Relaxed surfaces of MgSeO7H6 (P213)

Miller indices refer to the conventional cell with roughly a = 8.3 Å. A slab's termination, or an adsorbate's site, needn't be the most stable one. Unless it was free, the lattice is the bulk crystal's, which may come from another functional.

A (110) slab (48 H, 8 Mg, 56 O and 8 Se atoms), relaxed in r2SCAN:
120
Lattice="8.2819 0 0 0 11.7123 0 0 0 28.644" pbc="T T F"
H 1.299 11.429 7.691
H 8.08 4.659 7.822
O 0.676 0.369 8.026
H 1.158 1.226 7.999
O 0.534 5.005 8.333
H 6.457 0.958 8.419
H 1.176 4.256 8.397
O 2.119 2.725 8.541
H 7.711 9.1 9.189
O 7.191 9.926 9.195
O 6.589 1.018 9.37
O 3.726 0.802 9.606
H 5.684 1.021 9.741
H 6.389 9.685 9.682
Se 2.661 1.987 9.914
O 0.617 7.725 9.86
Mg 8.276 11.605 9.996
Mg 0.235 5.737 10.25
O 1.482 10.22 10.286
O 4.779 5.914 10.445
H 0.202 2.994 10.536
O 1.271 1.405 10.656
O 7.972 3.806 10.709
H 2.824 6.09 10.699
O 2.093 5.456 10.791
H 2.529 4.58 10.894
O 3.307 3.094 10.961
Se 1.34 8.726 10.979
O 2.844 8.164 11.312
H 3.123 10.849 11.349
H 7.523 3.588 11.546
O 7.147 6.257 11.641
O 5.946 9.143 11.699
H 6.343 10.035 11.8
O 7.362 11.484 11.83
Se 5.549 5.829 11.856
H 6.71 8.563 11.874
O 3.606 10.701 12.178
O 0.402 8.794 12.315
O 5.262 1.267 12.413
H 4.096 11.524 12.359
O 5.563 4.324 12.545
H 1.709 1.677 12.559
Mg 4.154 8.798 12.786
Se 6.806 0.923 12.893
O 7.749 2.238 12.918
Mg 4.063 2.914 12.912
O 4.948 6.871 13.004
H 8.203 6.124 13.092
O 2.37 1.8 13.26
H 0.511 10.466 13.479
H 0.797 7.265 13.578
O 3.095 4.531 13.753
O 0.544 6.354 13.807
H 3.529 5.359 14.01
H 1.874 1.751 14.096
O 0.994 10.833 14.238
H 6.464 4.302 14.305
H 2.323 4.482 14.339
O 2.63 8.58 14.264
H 1.753 10.227 14.304
H 5.894 10.269 14.34
O 6.771 0.204 14.38
O 5.135 9.663 14.406
H 6.015 7.034 14.548
H 7.67 3.425 14.634
O 4.685 2.43 14.837
O 7.236 4.254 14.891
H 4.938 1.519 15.066
H 4.652 10.03 15.165
O 6.511 6.984 15.384
O 0.807 1.914 15.64
H 4.062 2.661 15.552
Mg 8.204 5.87 15.732
O 3.608 6.546 15.726
Se 2.665 7.861 15.751
Mg 0.013 11.698 15.858
O 1.422 4.46 16.099
H 5.849 7.107 16.085
O 1.121 7.518 16.231
H 8.237 8.973 16.285
O 4.543 11.703 16.329
O 7.747 9.795 16.466
H 2.569 0.222 16.77
Se 1.408 2.955 16.788
O 3.221 9.013 16.814
H 2.202 10.461 16.844
O 1.805 11.354 16.945
O 3.006 2.527 17.003
H 3.382 5.196 17.098
O 6.985 0.62 17.332
H 7.264 9.648 17.295
Se 5.481 0.058 17.665
H 6.67 4.204 17.75
O 7.448 5.691 17.683
H 6.965 2.694 17.945
O 6.234 3.329 17.853
O 3.831 4.979 17.935
O 5.412 7.379 17.988
H 4.343 5.79 18.108
O 0.638 2.87 18.199
Mg 4.376 3.047 18.394
O 5.623 10.277 18.358
Mg 4.135 8.891 18.648
Se 6.802 6.797 18.73
O 4.758 1.059 18.784
H 1.543 7.763 18.903
O 7.867 7.983 19.038
H 2.248 10.811 18.962
O 2.448 7.767 19.274
O 3.05 10.571 19.449
H 3.571 11.397 19.455
O 6.26 6.059 20.103
H 5.317 4.528 20.247
H 2.317 7.827 20.225
O 4.675 3.779 20.311
H 5.299 7.558 20.645
O 4.817 8.415 20.618
H 3.939 4.125 20.822
H 5.44 9.068 20.953

A (100) slab (48 H, 8 Mg, 56 O and 8 Se atoms), relaxed in r2SCAN with the first 72 atoms held:
120
Lattice="8.2819 0 0 0 8.2819 0 0 0 32.6225" pbc="T T F"
Se 6.894 2.753 11.487
O 7.467 1.201 11.562
H 3.284 0.57 11.675
H 1.988 4.135 11.864
O 4.654 5.165 11.879
H 4.135 1.764 12.088
H 4.146 5.905 12.253
O 3.627 1.024 12.462
H 6.294 8.276 12.476
H 4.997 4.711 12.665
O 0.815 5.342 12.779
Se 1.387 6.894 12.853
O 6.82 3.326 13.04
O 5.92 7.768 13.216
H 0.57 1.575 13.384
O 2.94 6.82 13.426
O 1.024 2.362 13.727
H 6.707 7.425 13.671
O 0.45 7.832 13.791
Mg 4.185 0.044 14.197
H 1.764 1.988 14.235
H 5.905 2.153 14.246
Mg 0.044 4.097 14.284
O 4.591 4.591 14.691
O 5.165 1.779 14.754
H 2.566 4.997 14.811
H 4.711 2.566 15.097
O 7.081 5.603 15.056
O 1.779 4.654 15.265
O 2.679 0.815 15.442
Se 5.528 5.528 15.628
O 4.956 7.081 15.703
H 0.857 7.712 15.816
O 7.768 3.117 16.02
H 2.153 4.146 16.005
H 0.005 6.518 16.229
H 8.276 2.377 16.394
H 6.129 0.005 16.617
O 0.513 7.258 16.603
H 7.425 3.571 16.806
O 3.326 2.94 16.92
Se 2.753 1.387 16.994
O 5.603 4.956 17.181
O 6.503 0.513 17.357
H 3.571 6.707 17.525
O 1.201 1.462 17.567
H 5.716 0.857 17.812
O 3.691 0.45 17.932
O 3.117 5.92 17.868
Mg 8.238 8.238 18.338
Mg 4.097 4.185 18.425
H 6.518 6.129 18.387
H 2.377 6.294 18.376
O 7.832 3.691 18.831
O 7.258 6.503 18.895
H 1.575 3.284 18.952
O 5.342 2.679 19.197
H 7.712 5.716 19.238
O 2.362 3.627 19.406
O 1.462 7.467 19.583
O 7.467 1.201 19.844
Se 6.894 2.753 19.769
H 3.284 0.57 19.957
H 1.988 4.135 20.146
O 4.654 5.165 20.161
H 4.135 1.764 20.37
H 4.146 5.905 20.535
O 3.627 1.024 20.744
H 6.294 8.276 20.758
H 4.997 4.711 20.947
O 0.815 5.342 21.061
Se 1.387 6.894 21.135
O 2.514 0.723 7.32
H 1.366 7.877 7.784
H 6.713 0.44 8.001
H 0.745 6.449 8.083
O 0.67 7.38 8.301
O 3.562 2.842 8.678
Se 2.911 1.329 8.776
O 6.692 0.68 8.931
H 5.743 0.668 9.194
H 3.773 6.796 9.353
O 3.998 0.324 9.536
O 3.368 5.919 9.544
O 1.533 1.442 9.708
Mg 0.051 0.036 10.06
H 2.596 6.189 10.073
Mg 4.041 4.06 10.199
O 7.785 3.721 10.546
O 7.185 6.544 10.57
H 7.569 5.651 10.672
H 1.72 3.027 10.767
O 5.327 2.686 10.962
H 6.333 6.478 11.022
O 2.395 3.612 11.16
O 1.501 7.429 11.294
O 6.781 3.288 21.328
O 5.887 7.753 21.462
H 1.949 2.337 21.601
O 2.955 6.827 21.661
H 6.562 7.168 21.856
H 0.713 1.51 21.951
O 1.097 2.403 22.052
O 0.497 7.862 22.077
Mg 4.241 8.201 22.423
H 5.686 2.048 22.55
Mg 8.231 4.177 22.562
O 6.749 5.583 22.914
O 4.913 1.778 23.078
O 4.284 4.465 23.087
H 4.509 2.656 23.269
H 2.539 4.809 23.429
O 1.59 4.821 23.692
Se 5.371 5.469 23.846
O 4.72 6.983 23.945
O 7.612 3.239 24.321
H 7.537 2.308 24.54
H 1.569 4.581 24.622
H 6.916 3.736 24.838
O 5.768 4.864 25.303
